Relaxed structures: Sr on InAlAs2(110)

The contact is strained to fit the semiconductor's face, in one or more orientations, and the learned potential PET-MAD chose the terminations. DFT then relaxed each cell, with the semiconductor's middle held.

A periodic cell with two interfaces (Al16As40In18Sr21), relaxed in r2SCAN:
95
Lattice="0 5.9013 0 -12.4669 0 0 -4.3281 -3.4812 37.5869" pbc="T T T"
Al -12.467 0 1.039
Al -8.311 0 1.039
Al -4.156 0 1.039
As -10.389 1.348 1.039
As -6.233 1.348 1.039
As -2.078 1.348 1.039
In -10.389 2.951 3.117
In -6.233 2.951 3.117
In -2.078 2.951 3.117
As -12.467 4.554 3.117
As -8.311 4.554 3.117
As -4.156 4.554 3.117
Al -12.467 0 5.194
Al -8.311 0 5.194
Al -4.156 0 5.194
As -10.389 1.348 5.194
As -6.233 1.348 5.194
As -2.078 1.348 5.194
In -10.363 3.033 7.232
In -2.093 2.81 7.31
In -6.262 2.993 7.282
As -4.134 4.533 7.289
As -12.495 4.56 7.256
As -8.311 4.655 7.283
Al -12.084 0.114 9.277
Al -4.327 -0.016 9.373
Al -8.327 0.157 9.367
As -6.253 1.5 9.418
As -2.024 1.225 9.525
As -10.31 1.744 9.499
Sr -1.739 4.116 10.377
In -11.119 4.019 11.198
As -8.557 4.764 11.427
As -4.441 4.597 11.594
In -6.632 2.79 11.8
Sr -3.463 1.56 12.431
Sr -10.175 1.244 12.804
Sr -6.719 -0.233 13.656
As -13.144 1.022 13.83
Sr -12.831 3.968 14.364
In -3.797 4.389 14.775
Al -2.454 0.848 15.575
As -8.823 1.049 15.758
Sr -8.821 3.997 16.458
Sr -11.853 1.012 16.73
Sr -5.596 1.384 16.763
As -5.691 4.337 16.784
As -11.746 3.959 17.503
Sr -2.425 4.033 17.734
Sr -9.093 1.104 19.139
Sr -5.932 -1.69 19.827
Sr -2.475 1.141 20.444
Sr -11.761 -1.875 20.558
Sr -6.015 1.342 22.529
As -5.898 -1.635 22.846
Sr -2.72 -1.77 22.912
As -2.977 1.167 23.527
Sr -11.935 1.052 23.576
Sr -8.849 -1.755 23.686
As -12.035 -1.91 23.872
As -8.386 1.169 24.83
Sr -5.237 -0.291 25.518
Sr -14.658 2.261 26.197
As -8.384 -0.481 26.677
Sr -11.453 -1.794 26.925
Sr -7.309 2.588 27.33
In -14.804 -0.69 27.871
As -12.511 1.152 28.078
As -4.358 1.205 28.116
In -9.952 0.536 28.834
In -6.683 0.149 29.188
As -10.5 -1.938 30.141
As -14.689 -2.05 30.229
Al -12.625 2.444 30.245
As -6.423 -2.241 30.272
Al -4.238 2.411 30.271
Al -8.571 2.371 30.38
In -14.717 -0.531 32.392
In -10.562 -0.531 32.392
In -6.406 -0.531 32.392
As -12.639 1.072 32.392
As -8.484 1.072 32.392
As -4.328 1.072 32.392
As -14.717 -2.133 34.47
As -10.562 -2.133 34.47
As -6.406 -2.133 34.47
Al -12.639 2.42 34.47
Al -8.484 2.42 34.47
Al -4.328 2.42 34.47
In -14.717 -0.531 36.548
In -10.562 -0.531 36.548
In -6.406 -0.531 36.548
As -12.639 1.072 36.548
As -8.484 1.072 36.548
As -4.328 1.072 36.548

A periodic cell with two interfaces (Al18As42In18Sr22), relaxed in r2SCAN:
100
Lattice="4.1556 5.9013 0 -8.3112 5.9013 0 1.2085 -4.2379 39.2232" pbc="T T T"
Al 0 0 1.039
Al -4.156 5.901 1.039
Al 0 5.901 1.039
As -6.233 7.249 1.039
As -2.078 7.249 1.039
As 2.078 7.249 1.039
In -2.078 2.951 3.117
In 2.078 2.951 3.117
As -4.156 4.554 3.117
As 0 4.554 3.117
In -2.078 8.852 3.117
As -4.156 10.455 3.117
Al 0 0 5.194
As -2.078 1.348 5.194
Al -4.156 5.901 5.194
Al 0 5.901 5.194
As -6.233 7.249 5.194
As -2.078 7.249 5.194
As -4.155 4.493 7.217
As -4.097 10.466 7.214
In -1.955 2.801 7.311
In 2.055 3.055 7.267
In -2.09 8.745 7.328
As -0.044 4.655 7.389
Al -5.256 5.686 9.062
Al 0.304 -0.038 9.311
Al 0.126 6.042 9.537
As -1.863 1.268 9.637
As 2.001 1.884 9.64
As -1.933 7.42 9.619
Sr -2.673 4.204 10.147
In -6.395 4.084 10.895
As -0.159 4.885 11.78
Sr -4.051 7.104 11.925
Sr 2.768 4.401 11.96
Sr -0.102 1.917 12.277
Sr -0.4 7.755 12.745
In -2.483 4.481 13.465
Sr -6.271 5 14.07
As 2.51 2.122 14.249
As -0.906 0.197 14.695
Sr 0.556 4.575 14.934
As -5.525 2.618 15.729
Sr -2.549 2.321 16.169
Sr -3.113 6.113 16.323
Sr 3.807 3.638 16.506
Sr 0.89 1.255 17.113
Sr -5.507 3.147 18.711
Sr 0.642 5.289 19.208
Sr -4.606 6.712 20.377
Sr -0.006 -1.372 20.693
Sr -2.455 3.324 20.947
As -5.407 4.131 21.805
As -2.152 0.523 21.947
Sr -1.091 6.879 22.574
As 3.369 2.738 23.042
Sr 0.834 1.186 23.056
Al 1.676 4.462 23.277
As -0.696 3.903 23.404
Sr -6.724 3.638 24.741
Sr -2.122 1.84 25.192
As -1.019 7.181 25.621
Al -0.216 4.887 25.681
As 0.591 0.322 25.889
In 2.599 4.591 26.085
Sr -3.683 6.039 26.962
As -1.083 3.482 27.548
Al 0.826 1.82 27.833
As 3.148 2.752 27.752
Sr -4.689 1.947 28.567
In -5.15 4.842 29.573
In -0.847 -1.465 29.857
As -2.848 0.182 29.931
As 1.004 0.431 29.886
As -2.93 6.391 29.887
In -0.923 4.682 29.983
As -5.007 3.126 31.83
Al -2.983 1.616 31.928
Al 1.155 1.682 31.971
As 3.291 2.948 31.999
As -0.926 2.996 31.974
Al -2.883 7.602 31.972
In -0.869 -1.287 34.029
As -2.947 0.316 34.029
As 1.208 0.316 34.029
In -5.025 4.614 34.029
In -0.869 4.614 34.029
As -2.947 6.217 34.029
Al -2.947 1.663 36.106
Al 1.208 1.663 36.106
As -5.025 3.011 36.106
As -0.869 3.011 36.106
As 3.286 3.011 36.106
Al -2.947 7.565 36.106
In -0.869 -1.287 38.184
As -2.947 0.316 38.184
As 1.208 0.316 38.184
In -5.025 4.614 38.184
In -0.869 4.614 38.184
As -2.947 6.217 38.184

A periodic cell with two interfaces (Al10As25In11Sr13), relaxed in r2SCAN:
59
Lattice="4.1556 5.9013 0 -4.1556 5.9013 0 4.4891 -2.6193 34.6591" pbc="T T T"
Al 0 5.901 1.039
Al 4.156 5.901 1.039
As -2.078 7.249 1.039
As 2.078 7.249 1.039
In 2.078 2.951 3.117
As 0 4.554 3.117
In 2.078 8.852 3.117
As 0 10.455 3.117
Al 0 5.901 5.194
Al 4.156 5.901 5.194
As -2.078 7.249 5.194
As 2.078 7.249 5.194
In 2.044 2.985 7.23
As -0.072 4.548 7.232
As 4.199 4.506 7.236
In 2.083 8.716 7.41
Al 4.292 5.932 9.231
Al -0.243 5.956 9.251
As 2.021 1.565 9.448
As 2.097 7.183 9.583
Sr 1.922 4.281 10.609
As 4.68 4.59 11.334
In -1.031 4.5 11.566
Sr 0.32 7.551 12.204
Sr 0.199 1.523 12.367
Sr 4.422 4.491 14.447
As 2.358 2.103 14.606
As 2.304 6.942 14.629
Sr 0.28 4.563 14.782
Sr 4.387 7.357 16.835
Sr 0.296 7.57 16.931
Sr 2.361 -1.205 19.303
Sr 2.23 4.11 19.412
As 4.713 2.299 19.91
Sr 3.267 7.404 21.241
As 0.297 4.288 21.842
Sr 3.243 1.167 22.277
As 4.577 6.241 23.743
Sr 6.511 3.891 24.243
Sr 2.245 4.269 24.25
As 4.344 1.93 25.088
In 1.901 1.135 25.953
In 2.853 7.059 26.056
Al 0.365 3.13 27.323
Al 4.486 3.266 27.312
As 2.405 4.663 27.343
As 6.592 4.669 27.288
In 2.411 0.331 29.465
As 4.489 1.934 29.465
In 2.411 6.233 29.465
As 4.489 7.836 29.465
Al 0.333 3.282 31.542
Al 4.489 3.282 31.542
As 2.411 4.63 31.542
As 6.567 4.63 31.542
In 2.411 0.331 33.62
As 4.489 1.934 33.62
In 2.411 6.233 33.62
As 4.489 7.836 33.62
